Relaxed crystal structures

BaCo2(PO4)2 (P-3), relaxed in r2SCAN:
{"group": "P-3", "cell": {"a": 5.332, "c": 8.084}, "sites": [["Ba", "1a", 0, 0, 0], ["P", "2d", "1/3", "2/3", 0.272], ["Co", "2d", "1/3", "2/3", 0.6921], ["O", "2d", "1/3", "2/3", 0.458], ["O", "6g", 0.3935, 0.4307, 0.2024]]}

BaZn2(PO4)2 (P-3), relaxed in r2SCAN:
{"group": "P-3", "cell": {"a": 5.311, "c": 8.094}, "sites": [["Ba", "1a", 0, 0, 0], ["P", "2d", "1/3", "2/3", 0.2717], ["Zn", "2d", "1/3", "2/3", 0.6888], ["O", "2d", "1/3", "2/3", 0.4577], ["O", "6g", 0.3993, 0.4339, 0.2021]]}

BaMn2(PO4)2 (P-3), relaxed in r2SCAN:
{"group": "P-3", "cell": {"a": 5.363, "c": 8.301}, "sites": [["Ba", "1a", 0, 0, 0], ["P", "2d", "1/3", "2/3", 0.2618], ["Mn", "2d", "1/3", "2/3", 0.6803], ["O", "2d", "1/3", "2/3", 0.4446], ["O", "6g", 0.3943, 0.4318, 0.1968]]}

BaMn2(PO4)2 (P1), relaxed in r2SCAN:
{"group": "P1", "cell": {"a": 5.224, "b": 5.242, "c": 8.38, "alpha": 92.45, "beta": 89.4, "gamma": 120.65}, "sites": [["Ba", "1a", 0, 0, 0], ["P", "1a", 0.3941, 0.7302, 0.2622], ["P", "1a", 0.6785, 0.3687, 0.7392], ["Mn", "1a", 0.2803, 0.6491, 0.6584], ["Mn", "1a", 0.6831, 0.4237, 0.3403], ["O", "1a", 0.4424, 0.6575, 0.4328], ["O", "1a", 0.8092, 0.4029, 0.5687], ["O", "1a", 0.4439, 0.5151, 0.1526], ["O", "1a", 0.6318, 1.0495, 0.2221], ["O", "1a", 0.0883, 0.6998, 0.2414], ["O", "1a", 0.5941, 0.6057, 0.7774], ["O", "1a", 0.4012, 0.061, 0.7582], ["O", "1a", 0.939, 0.4295, 0.8505]]}

BaZn2(PO4)2 (P321), relaxed in r2SCAN:
{"group": "P321", "cell": {"a": 5.299, "c": 8.12}, "sites": [["Ba", "1a", 0, 0, 0], ["P", "2d", "1/3", "2/3", 0.2723], ["Zn", "2d", "1/3", "2/3", 0.688], ["O", "2d", "1/3", "2/3", 0.4576], ["O", "6g", 0.3976, 0.4321, 0.2029]]}

BaMg2(PO4)2 (P321), relaxed in r2SCAN:
{"group": "P321", "cell": {"a": 5.326, "c": 8.099}, "sites": [["Ba", "1a", 0, 0, 0], ["P", "2d", "1/3", "2/3", 0.2697], ["Mg", "2d", "1/3", "2/3", 0.6891], ["O", "2d", "1/3", "2/3", 0.4564], ["O", "6g", 0.4026, 0.4362, 0.2024]]}

BaFe2(PO4)2 (C2), relaxed in r2SCAN:
{"group": "C2", "cell": {"a": 8.481, "b": 5.279, "c": 8.393, "beta": 90.06}, "sites": [["Ba", "2a", 0, 0, 0], ["Fe", "4c", 0.1806, 0.5549, 0.6475], ["P", "4c", 0.1898, 0.5201, 0.2651], ["O", "4c", 0.0275, 0.6457, 0.2516], ["O", "4c", 0.1838, 0.2242, 0.763], ["O", "4c", 0.214, 0.3915, 0.4317], ["O", "4c", 0.216, 0.3033, 0.1461]]}

BaZn2(PO4)2 (C2), no spin, relaxed in r2SCAN:
{"group": "C2", "cell": {"a": 8.645, "b": 4.99, "c": 8.638, "beta": 84.36}, "sites": [["Ba", "2a", 0, 0, 0], ["Zn", "4c", 0.1767, 0.5465, 0.6239], ["P", "4c", 0.1739, 0.5367, 0.2637], ["O", "4c", 0.0196, 0.6922, 0.2852], ["O", "4c", 0.1937, 0.244, 0.7588], ["O", "4c", 0.1909, 0.3698, 0.4164], ["O", "4c", 0.1892, 0.3456, 0.1268]]}

BaZn2(PO4)2 (P321), no spin, relaxed in r2SCAN:
{"group": "P321", "cell": {"a": 5.299, "c": 8.121}, "sites": [["Ba", "1a", 0, 0, 0], ["Zn", "2d", "1/3", "2/3", 0.3121], ["P", "2d", "1/3", "2/3", 0.7277], ["O", "2d", "1/3", "2/3", 0.5424], ["O", "6g", 0.0345, 0.4321, 0.7971]]}

BaZn2(PO4)2 (R-3), relaxed in r2SCAN:
{"group": "R-3", "cell": {"a": 4.861, "c": 23.201}, "sites": [["Ba", "3a", 0, 0, 0], ["Zn", "6c", 0, 0, 0.172], ["P", "6c", 0, 0, 0.4255], ["O", "6c", 0, 0, 0.3603], ["O", "18f", 0.3202, 0.3573, 0.1142]]}

BaZn2(PO4)2 (P321), relaxed in LDA:
{"group": "P321", "cell": {"a": 5.233, "c": 7.958}, "sites": [["Ba", "1a", 0, 0, 0], ["P", "2d", "1/3", "2/3", 0.2717], ["Zn", "2d", "1/3", "2/3", 0.6918], ["O", "2d", "1/3", "2/3", 0.4602], ["O", "6g", 0.3934, 0.4267, 0.2005]]}
